Relaxed crystal structures

NbMn2C2 (R-3m), relaxed in r2SCAN:
{"group": "R-3m", "cell": {"a": 3.034, "c": 20.487}, "sites": [["Nb", "3a", 0, 0, 0], ["Mn", "6c", 0, 0, 0.2206], ["C", "6c", 0, 0, 0.4014]]}

NbMn2AlC2 (P63/mmc), relaxed in PBEsol:
{"group": "P6_3/mmc", "cell": {"a": 2.973, "c": 17.319}, "sites": [["Nb", "2a", 0, 0, 0], ["Al", "2b", 0, 0, 0.25], ["Mn", "4f", "1/3", "2/3", 0.1307], ["C", "4f", "1/3", "2/3", 0.5815]]}

NbCr2C2 (R-3m), relaxed in r2SCAN:
{"group": "R-3m", "cell": {"a": 3.049, "c": 20.992}, "sites": [["Nb", "3a", 0, 0, 0], ["Cr", "6c", 0, 0, 0.2217], ["C", "6c", 0, 0, 0.3996]]}

NbV2C2Se2 (P-3m1), relaxed in r2SCAN:
{"group": "P-3m1", "cell": {"a": 3.13, "c": 11.749}, "sites": [["Nb", "1a", 0, 0, 0], ["C", "2d", "1/3", "2/3", 0.1128], ["V", "2d", "1/3", "2/3", 0.7968], ["Se", "2d", "1/3", "2/3", 0.349]]}

NbMn6AlC2 (Fm-3m), relaxed in r2SCAN:
{"group": "Fm-3m", "cell": {"a": 7.912}, "sites": [["Nb", "4a", 0, 0, 0], ["Al", "4b", 0.5, 0.5, 0.5], ["C", "8c", 0.25, 0.25, 0.25], ["Mn", "24d", 0, 0.25, 0.25]]}

Nb3Mn20C6 (Fm-3m), relaxed in r2SCAN:
{"group": "Fm-3m", "cell": {"a": 10.918}, "sites": [["Nb", "4a", 0, 0, 0], ["Nb", "8c", 0.25, 0.25, 0.25], ["Mn", "32f", 0.3868, 0.3868, 0.3868], ["Mn", "48h", 0, 0.1721, 0.1721], ["C", "24e", 0.2868, 0, 0]]}

NbCr2GaC2 (P63/mmc), relaxed in r2SCAN:
{"group": "P6_3/mmc", "cell": {"a": 3.046, "c": 17.614}, "sites": [["Nb", "2a", 0, 0, 0], ["Ga", "2b", 0, 0, 0.25], ["Cr", "4f", "1/3", "2/3", 0.1324], ["C", "4f", "1/3", "2/3", 0.579]]}

NbFe2AlC2 (P63/mmc), relaxed in PBEsol:
{"group": "P6_3/mmc", "cell": {"a": 2.989, "c": 16.588}, "sites": [["Nb", "2a", 0, 0, 0], ["Al", "2b", 0, 0, 0.25], ["Fe", "4f", "1/3", "2/3", 0.1302], ["C", "4f", "1/3", "2/3", 0.5871]]}

NbCr4C3 (R-3m), relaxed in r2SCAN:
{"group": "R-3m", "cell": {"a": 3.008, "c": 34.141}, "sites": [["Nb", "3a", 0, 0, 0], ["Cr", "6c", 0, 0, 0.2639], ["Cr", "6c", 0, 0, 0.1363], ["C", "6c", 0, 0, 0.3747], ["C", "3b", 0, 0, 0.5]]}

NbCr4C2N (R-3m), relaxed in r2SCAN:
{"group": "R-3m", "cell": {"a": 2.974, "c": 34.631}, "sites": [["Nb", "3a", 0, 0, 0], ["Cr", "6c", 0, 0, 0.2637], ["Cr", "6c", 0, 0, 0.1343], ["C", "6c", 0, 0, 0.3738], ["N", "3b", 0, 0, 0.5]]}
